Relaxed structures from a DFT study of interstitial Cu at the Ga core of the 30° Shockley partial in GaAs (F-43m)

They can include metastable forms and reference structures, such as a clean host or a free molecule. Learned potentials proposed many of the starting structures, and made any amorphous part.

The defect in the dipole's cell (As288CuGa288, charge +1), relaxed in r2SCAN:
577
Lattice="21.4436 -19.6645 0.9696 20.3312 19.6645 -0.8532 0 0 16.0337" pbc="T T T"
As 12.496 9.417 -0.36
Ga 28.725 10.221 -0.284
As 17.196 6.135 -0.181
As 24.148 6.124 -0.15
Ga 26.453 6.94 -0.203
As 19.491 9.396 -0.159
As 26.427 9.389 -0.207
Ga 14.834 10.216 -0.228
Ga 21.807 10.209 -0.154
As 14.862 12.676 -0.197
As 21.907 2.853 -0.071
Ga 17.259 3.684 -0.117
Ga 24.209 3.674 -0.096
Ga 19.515 6.944 -0.149
As 21.81 12.663 -0.117
Ga 17.196 13.488 -0.124
Ga 24.119 13.479 -0.146
As 24.144 15.933 -0.069
Ga 22.016 0.402 0.045
As 17.273 15.942 -0.026
Ga 19.601 16.779 -0.007
As 12.97 -0.457 0.144
Ga 15.213 0.415 0.054
Ga 26.853 -2.866 0.243
Ga 12.989 -2.918 0.29
As 29.297 -6.936 0.406
As 31.664 -3.592 0.443
Ga 10.733 -6.308 0.473
Ga 31.625 -6.073 0.507
As 10.76 -3.899 0.48
As 8.396 -7.011 0.599
Ga 6.107 -2.902 0.725
Ga 34.023 -2.803 0.887
As 6.147 -0.427 0.864
Ga 3.911 0.443 0.972
As 41.243 -0.422 1.109
Ga 38.958 0.416 1.175
As 4.226 2.886 1.209
As 34.18 -0.361 1.284
Ga 6.587 3.687 1.272
As 6.64 6.145 1.373
Ga 34.498 3.754 1.512
As 34.532 6.193 1.54
Ga 8.985 6.93 1.56
Ga 11.331 10.252 1.622
As 11.429 2.81 1.685
As 32.199 2.995 1.677
As 13.69 6.135 1.722
Ga 29.911 6.989 1.67
As 29.896 9.428 1.694
As 9.587 -0.624 1.768
Ga 13.743 3.678 1.799
As 27.621 6.139 1.79
Ga 16.018 6.947 1.809
As 16.004 9.403 1.79
As 22.962 9.391 1.846
Ga 18.33 10.214 1.843
Ga 25.271 10.205 1.806
As 25.266 12.655 1.839
As 18.429 2.859 1.911
As 25.376 2.858 1.91
Ga 20.739 3.674 1.921
Ga 27.669 3.687 1.854
As 20.678 6.126 1.864
Ga 22.989 6.94 1.854
As 18.346 12.669 1.882
Ga 20.666 13.488 1.9
As 23.204 -0.421 2.049
As 30.053 -0.41 1.952
Ga 25.497 0.407 2.015
As 20.722 15.943 1.989
Ga 23.037 16.775 1.966
As 16.273 -0.415 2.115
Ga 11.768 0.396 2.078
Ga 18.569 0.41 2.069
As 18.74 -16.786 2.215
Ga 21.052 -15.955 2.181
As 21.038 -3.686 2.191
Ga 16.406 -2.868 2.218
Ga 23.348 -2.871 2.192
As 21.112 -13.5 2.255
Ga 16.505 -12.666 2.316
Ga 23.432 -12.684 2.265
As 16.505 -10.218 2.338
As 23.452 -10.227 2.293
Ga 18.814 -9.405 2.294
Ga 25.776 -9.415 2.336
As 18.789 -6.953 2.276
As 25.766 -6.958 2.309
Ga 21.099 -6.139 2.259
As 14.116 -3.706 2.309
As 28.049 -3.68 2.288
Ga 30.369 -2.826 2.344
Ga 14.157 -6.159 2.355
Ga 28.09 -6.138 2.382
Ga 9.561 -3.012 2.412
Ga 32.182 0.656 2.368
As 30.452 -10.257 2.487
Ga 11.879 -9.443 2.469
As 11.864 -7.001 2.498
As 32.8 -6.937 2.541
Ga 7.239 -6.204 2.619
As 7.257 -3.759 2.675
Ga 35.142 -6.151 2.765
Ga 7.5 0.414 2.751
As 35.204 -3.694 2.864
Ga 37.561 -2.888 2.951
As 2.845 -0.425 2.983
Ga 0.564 0.422 3.045
As 37.802 -0.434 3.154
Ga 35.521 0.369 3.25
As 7.801 2.828 3.264
As 35.625 2.857 3.464
Ga 10.173 3.587 3.612
As 10.167 6.073 3.597
Ga 33.383 6.991 3.564
Ga 31.083 3.849 3.689
As 31.054 6.26 3.68
Ga 12.495 6.931 3.702
As 12.498 9.406 3.653
Ga 28.742 10.216 3.722
As 14.925 2.857 3.847
As 28.839 2.867 3.838
As 17.19 6.127 3.829
Ga 26.46 6.957 3.797
As 19.492 9.395 3.849
As 26.433 9.404 3.799
Ga 14.831 10.22 3.782
As 14.853 12.683 3.813
As 21.911 2.856 3.933
Ga 17.251 3.674 3.896
Ga 24.21 3.677 3.906
As 24.157 6.129 3.855
Ga 19.511 6.94 3.861
Ga 21.809 10.211 3.855
As 21.822 12.667 3.89
Ga 17.186 13.489 3.889
Ga 24.136 13.487 3.862
As 24.19 15.946 3.937
Ga 22.045 0.407 4.039
Ga 28.903 0.388 3.96
As 17.243 15.944 3.987
Ga 19.572 16.777 4.004
As 19.756 -0.417 4.064
As 26.621 -0.42 4.051
Ga 15.055 0.412 4.089
As 22.192 -16.781 4.179
Ga 17.587 -15.96 4.236
Ga 24.52 -15.952 4.19
As 17.573 -3.69 4.219
As 24.523 -3.693 4.219
Ga 19.871 -2.869 4.184
Ga 26.836 -2.865 4.249
As 12.733 -0.436 4.201
As 17.645 -13.503 4.302
As 24.589 -13.497 4.273
Ga 19.955 -12.682 4.268
Ga 26.92 -12.686 4.336
As 19.967 -10.226 4.295
Ga 22.283 -9.411 4.292
As 15.328 -6.964 4.344
As 22.264 -6.957 4.273
Ga 17.63 -6.142 4.282
Ga 24.582 -6.146 4.295
Ga 12.942 -2.885 4.303
As 13.052 -10.24 4.441
As 26.952 -10.223 4.354
Ga 15.352 -9.412 4.354
As 29.299 -6.934 4.41
As 31.666 -3.584 4.407
Ga 29.286 -9.409 4.462
Ga 10.674 -6.145 4.491
Ga 31.63 -6.069 4.502
As 10.64 -3.665 4.504
As 8.389 -7 4.608
Ga 6.178 -2.903 4.728
As 6.425 -0.439 4.823
Ga 32.267 0.653 4.85
Ga 34.049 -2.844 4.868
Ga 4.1 0.417 4.944
As 41.164 -0.423 5.135
Ga 38.879 0.417 5.207
As 4.256 2.874 5.207
As 34.385 -0.43 5.277
Ga 6.602 3.677 5.265
As 6.651 6.139 5.369
Ga 34.517 3.757 5.485
As 34.539 6.194 5.546
As 32.234 2.972 5.635
Ga 8.99 6.929 5.561
Ga 11.33 10.254 5.627
As 11.387 2.787 5.718
As 13.678 6.116 5.738
Ga 29.908 6.997 5.715
As 29.895 9.434 5.72
Ga 13.723 3.652 5.818
Ga 27.656 3.707 5.809
As 27.613 6.153 5.795
Ga 16.01 6.938 5.817
As 16.001 9.397 5.796
Ga 25.271 10.198 5.817
As 30.245 -0.358 5.917
As 18.436 2.859 5.918
As 25.368 2.861 5.915
Ga 20.744 3.674 5.927
As 20.681 6.125 5.871
Ga 22.992 6.938 5.859
As 22.962 9.388 5.854
Ga 18.328 10.209 5.85
As 25.261 12.646 5.854
As 18.349 12.665 5.885
Ga 20.669 13.487 5.902
Ga 18.589 0.41 6.043
Ga 25.456 0.409 6.028
As 20.726 15.943 5.982
Ga 23.042 16.782 5.957
As 16.3 -0.42 6.063
As 23.175 -0.423 6.069
As 18.723 -16.785 6.226
Ga 21.04 -15.954 6.193
As 21.029 -3.688 6.204
Ga 16.41 -2.872 6.213
Ga 23.334 -2.872 6.197
As 21.106 -13.499 6.265
Ga 16.509 -12.665 6.321
Ga 23.426 -12.677 6.275
As 23.451 -10.221 6.301
Ga 18.814 -9.405 6.305
Ga 25.777 -9.41 6.345
As 18.786 -6.953 6.29
As 25.772 -6.95 6.315
Ga 14.163 -6.163 6.349
Ga 21.096 -6.141 6.27
As 14.12 -3.71 6.288
As 28.066 -3.662 6.283
Ga 30.389 -2.791 6.309
Ga 11.627 0.385 6.275
As 16.506 -10.217 6.351
Ga 11.879 -9.445 6.445
As 11.867 -7.005 6.441
Ga 28.098 -6.126 6.381
As 30.453 -10.259 6.492
As 32.795 -6.934 6.545
Ga 7.233 -6.217 6.637
Ga 9.528 -3.011 6.63
As 7.231 -3.777 6.721
Ga 35.136 -6.15 6.784
As 35.181 -3.69 6.894
As 2.88 -0.416 6.92
Ga 37.537 -2.878 6.97
Ga 0.592 0.423 6.997
Ga 7.357 0.435 6.952
As 37.721 -0.418 7.207
As 9.52 -0.617 7.26
Ga 35.433 0.449 7.321
As 7.763 2.855 7.293
As 35.607 2.903 7.48
Ga 10.151 3.605 7.635
As 10.158 6.086 7.609
Ga 33.376 6.993 7.568
Ga 31.096 3.709 7.678
As 31.078 6.165 7.685
Ga 12.491 6.937 7.712
As 12.498 9.412 7.66
Ga 28.725 10.221 7.733
Ga 28.917 0.498 7.772
As 28.801 2.924 7.825
As 17.196 6.135 7.836
Ga 26.453 6.939 7.813
As 26.428 9.389 7.811
Ga 14.834 10.217 7.789
As 14.863 12.678 7.818
As 14.948 2.854 7.855
As 21.908 2.853 7.945
Ga 17.259 3.684 7.901
Ga 24.209 3.675 7.915
As 24.149 6.125 7.866
Ga 19.516 6.944 7.868
As 19.491 9.396 7.858
Ga 21.808 10.209 7.863
As 21.81 12.663 7.9
Ga 17.196 13.489 7.891
Ga 24.12 13.478 7.871
As 24.144 15.932 7.947
As 26.665 -0.412 8.018
As 17.262 15.944 7.98
Ga 19.594 16.78 8.005
As 19.719 -0.415 8.083
Ga 15.213 0.415 8.072
Ga 22.018 0.402 8.061
As 22.201 -16.782 8.176
Ga 24.529 -15.955 8.187
As 17.559 -3.686 8.231
As 24.518 -3.687 8.22
Ga 19.862 -2.866 8.197
Ga 26.827 -2.862 8.227
As 12.97 -0.457 8.162
Ga 17.588 -15.955 8.251
As 17.643 -13.5 8.313
As 24.592 -13.5 8.272
Ga 19.955 -12.681 8.279
Ga 26.926 -12.696 8.337
As 19.97 -10.226 8.304
Ga 22.285 -9.41 8.302
As 22.267 -6.956 8.28
Ga 17.619 -6.14 8.293
Ga 24.585 -6.143 8.3
Ga 12.989 -2.918 8.308
As 13.031 -10.223 8.45
As 26.952 -10.231 8.36
Ga 15.34 -9.413 8.364
As 15.313 -6.961 8.355
As 29.292 -6.939 8.414
As 31.658 -3.593 8.389
Ga 29.284 -9.416 8.468
Ga 10.733 -6.308 8.491
Ga 31.619 -6.079 8.504
As 10.761 -3.898 8.498
As 8.396 -7.011 8.617
Ga 6.107 -2.902 8.742
Ga 34.018 -2.813 8.898
As 6.147 -0.427 8.881
Ga 3.91 0.444 8.989
As 41.236 -0.422 9.122
Ga 38.949 0.415 9.181
As 4.227 2.886 9.226
As 34.196 -0.372 9.289
Ga 6.587 3.688 9.289
As 6.641 6.147 9.39
Ga 34.502 3.742 9.525
As 34.527 6.183 9.554
Ga 8.985 6.931 9.577
Ga 11.331 10.255 9.638
As 11.429 2.811 9.703
As 32.195 2.972 9.718
As 13.691 6.135 9.741
Ga 29.91 6.993 9.688
As 29.894 9.431 9.713
As 9.587 -0.623 9.786
Ga 13.744 3.677 9.817
As 27.621 6.137 9.809
Ga 16.019 6.948 9.826
As 16.005 9.404 9.806
Ga 25.272 10.203 9.824
As 29.944 -0.351 9.874
As 18.43 2.858 9.929
As 25.372 2.859 9.926
Ga 20.741 3.674 9.938
Ga 27.662 3.685 9.866
As 20.679 6.125 9.881
Ga 22.99 6.939 9.872
As 22.963 9.39 9.863
Ga 18.33 10.215 9.86
As 18.346 12.671 9.898
As 25.267 12.653 9.856
Ga 20.666 13.489 9.915
Ga 25.507 0.411 10.023
As 20.718 15.944 10.001
Ga 23.034 16.776 9.981
As 16.275 -0.415 10.133
As 23.212 -0.42 10.065
Ga 11.768 0.397 10.095
Ga 18.571 0.41 10.087
As 18.74 -16.787 10.227
Ga 21.052 -15.956 10.196
As 21.039 -3.686 10.21
Ga 16.408 -2.868 10.236
Ga 23.348 -2.87 10.211
Ga 30.248 -2.831 10.18
As 21.111 -13.502 10.272
Ga 16.502 -12.673 10.332
Ga 23.431 -12.685 10.282
As 23.449 -10.229 10.309
Ga 18.812 -9.407 10.311
As 18.788 -6.955 10.293
As 25.757 -6.963 10.323
Ga 21.099 -6.139 10.277
As 14.117 -3.706 10.327
As 27.983 -3.697 10.289
Ga 32.175 0.606 10.312
As 16.503 -10.223 10.355
Ga 25.773 -9.42 10.351
Ga 14.158 -6.159 10.372
Ga 28.081 -6.155 10.386
Ga 9.561 -3.012 10.429
As 30.452 -10.254 10.503
Ga 11.879 -9.443 10.486
As 11.864 -7.001 10.516
As 32.806 -6.924 10.541
Ga 7.238 -6.203 10.636
As 7.256 -3.759 10.691
Ga 35.152 -6.145 10.783
Ga 7.5 0.414 10.768
As 35.204 -3.688 10.883
Ga 37.563 -2.888 10.964
As 2.842 -0.424 10.998
Ga 0.56 0.423 11.058
As 37.806 -0.434 11.169
Ga 35.531 0.379 11.264
As 7.801 2.829 11.281
As 35.635 2.86 11.477
Ga 10.173 3.588 11.629
As 10.167 6.075 11.614
Ga 33.386 6.987 11.58
Ga 31.07 3.853 11.702
As 31.054 6.262 11.697
Ga 12.494 6.935 11.719
As 12.498 9.413 11.669
Ga 28.739 10.22 11.738
Cu 31.208 -1.243 11.782
As 17.19 6.128 11.846
Ga 26.461 6.951 11.818
As 26.433 9.4 11.817
Ga 14.832 10.221 11.799
As 14.856 12.685 11.831
As 14.926 2.856 11.864
As 28.832 2.876 11.862
Ga 17.252 3.674 11.913
Ga 24.21 3.676 11.927
As 24.157 6.127 11.873
Ga 19.512 6.941 11.878
As 19.492 9.395 11.865
Ga 21.809 10.212 11.871
As 21.821 12.668 11.907
Ga 17.189 13.491 11.906
Ga 24.135 13.488 11.878
Ga 28.88 0.408 11.996
As 21.912 2.855 11.951
As 17.246 15.947 12.003
As 24.188 15.947 11.952
Ga 19.575 16.777 12.019
As 19.762 -0.418 12.081
As 26.615 -0.424 12.075
Ga 15.056 0.411 12.106
Ga 22.052 0.405 12.059
As 22.192 -16.78 12.195
Ga 24.521 -15.95 12.206
As 17.576 -3.691 12.237
As 24.525 -3.693 12.241
Ga 19.875 -2.869 12.204
As 12.733 -0.436 12.218
Ga 17.598 -15.958 12.251
As 17.646 -13.502 12.319
As 24.59 -13.495 12.289
Ga 19.957 -12.681 12.285
As 19.968 -10.226 12.312
Ga 22.284 -9.411 12.31
As 22.264 -6.956 12.291
Ga 17.631 -6.143 12.299
Ga 24.584 -6.148 12.316
Ga 12.942 -2.885 12.32
Ga 26.838 -2.864 12.287
Ga 26.922 -12.683 12.353
As 26.954 -10.218 12.371
Ga 15.352 -9.414 12.371
As 15.329 -6.966 12.361
As 29.291 -6.92 12.425
As 13.052 -10.244 12.458
Ga 29.29 -9.405 12.479
Ga 10.674 -6.144 12.507
Ga 31.626 -6.082 12.495
As 10.64 -3.665 12.521
As 31.716 -3.532 12.485
As 8.387 -6.997 12.624
Ga 6.176 -2.903 12.743
As 6.423 -0.439 12.839
Ga 34.104 -2.844 12.925
Ga 4.099 0.418 12.96
Ga 32.323 0.643 12.959
As 41.165 -0.423 13.151
Ga 38.882 0.42 13.227
As 4.256 2.875 13.224
As 34.447 -0.422 13.319
Ga 6.603 3.679 13.282
As 6.652 6.141 13.386
Ga 34.531 3.749 13.501
As 32.232 2.976 13.633
As 34.538 6.188 13.564
Ga 8.991 6.933 13.578
Ga 11.329 10.268 13.64
As 11.387 2.787 13.734
Ga 29.903 7.002 13.73
As 29.892 9.437 13.734
Ga 13.723 3.653 13.834
As 13.678 6.117 13.753
As 27.614 6.144 13.817
Ga 16.011 6.938 13.834
As 16.001 9.397 13.812
Ga 25.27 10.198 13.834
As 18.436 2.858 13.934
As 25.366 2.858 13.937
Ga 20.744 3.674 13.945
Ga 27.655 3.693 13.851
As 20.681 6.125 13.888
Ga 22.991 6.937 13.877
As 22.961 9.388 13.871
Ga 18.328 10.209 13.867
As 25.26 12.647 13.871
As 18.349 12.666 13.903
Ga 20.669 13.488 13.919
As 30.238 -0.35 14.018
As 20.726 15.944 13.999
Ga 23.042 16.782 13.974
As 16.3 -0.421 14.079
As 23.182 -0.424 14.091
Ga 18.59 0.409 14.059
Ga 25.465 0.408 14.064
As 18.727 -16.783 14.244
Ga 21.043 -15.952 14.21
As 21.035 -3.688 14.224
Ga 16.409 -2.873 14.229
Ga 23.343 -2.874 14.225
As 21.108 -13.498 14.282
Ga 16.51 -12.668 14.339
Ga 23.428 -12.676 14.292
As 23.453 -10.22 14.318
Ga 18.814 -9.406 14.323
As 18.786 -6.954 14.308
As 25.775 -6.948 14.335
Ga 21.097 -6.141 14.289
As 14.119 -3.711 14.305
As 28.079 -3.659 14.313
Ga 11.626 0.385 14.291
As 16.505 -10.22 14.368
Ga 25.779 -9.408 14.364
Ga 14.162 -6.163 14.366
Ga 28.101 -6.122 14.411
Ga 30.41 -2.804 14.417
As 30.454 -10.251 14.509
Ga 11.879 -9.447 14.461
As 11.867 -7.006 14.457
As 32.792 -6.908 14.561
Ga 9.527 -3.01 14.646
Ga 7.232 -6.216 14.654
As 7.23 -3.776 14.737
Ga 35.144 -6.146 14.802
As 35.217 -3.689 14.939
As 2.881 -0.415 14.936
Ga 37.561 -2.875 14.998
Ga 0.593 0.424 15.015
Ga 7.356 0.435 14.969
As 37.739 -0.416 15.235
As 9.52 -0.617 15.276
As 7.762 2.855 15.309
Ga 35.458 0.458 15.381
As 35.613 2.912 15.506
As 10.157 6.087 15.625
Ga 33.376 6.991 15.587
Ga 10.151 3.606 15.651
Ga 31.086 3.712 15.697
As 31.075 6.166 15.69
Ga 12.489 6.94 15.725
As 14.947 2.854 15.87
As 28.805 2.893 15.857
Ga 28.939 0.456 15.982
As 19.718 -0.416 16.099
As 26.666 -0.419 16.054
As 22.201 -16.781 16.195
Ga 24.529 -15.954 16.204
As 17.558 -3.686 16.247
As 24.535 -3.687 16.245
Ga 19.861 -2.867 16.213
Ga 17.594 -15.951 16.27
As 17.646 -13.497 16.332
As 24.593 -13.499 16.289
Ga 19.957 -12.679 16.296
As 19.972 -10.224 16.321
Ga 22.287 -9.409 16.32
As 22.27 -6.955 16.298
Ga 17.618 -6.14 16.31
Ga 24.589 -6.142 16.322
Ga 26.926 -12.695 16.355
As 26.954 -10.23 16.378
Ga 15.34 -9.413 16.38
As 15.313 -6.962 16.372
As 13.03 -10.225 16.466
Ga 29.285 -9.412 16.488
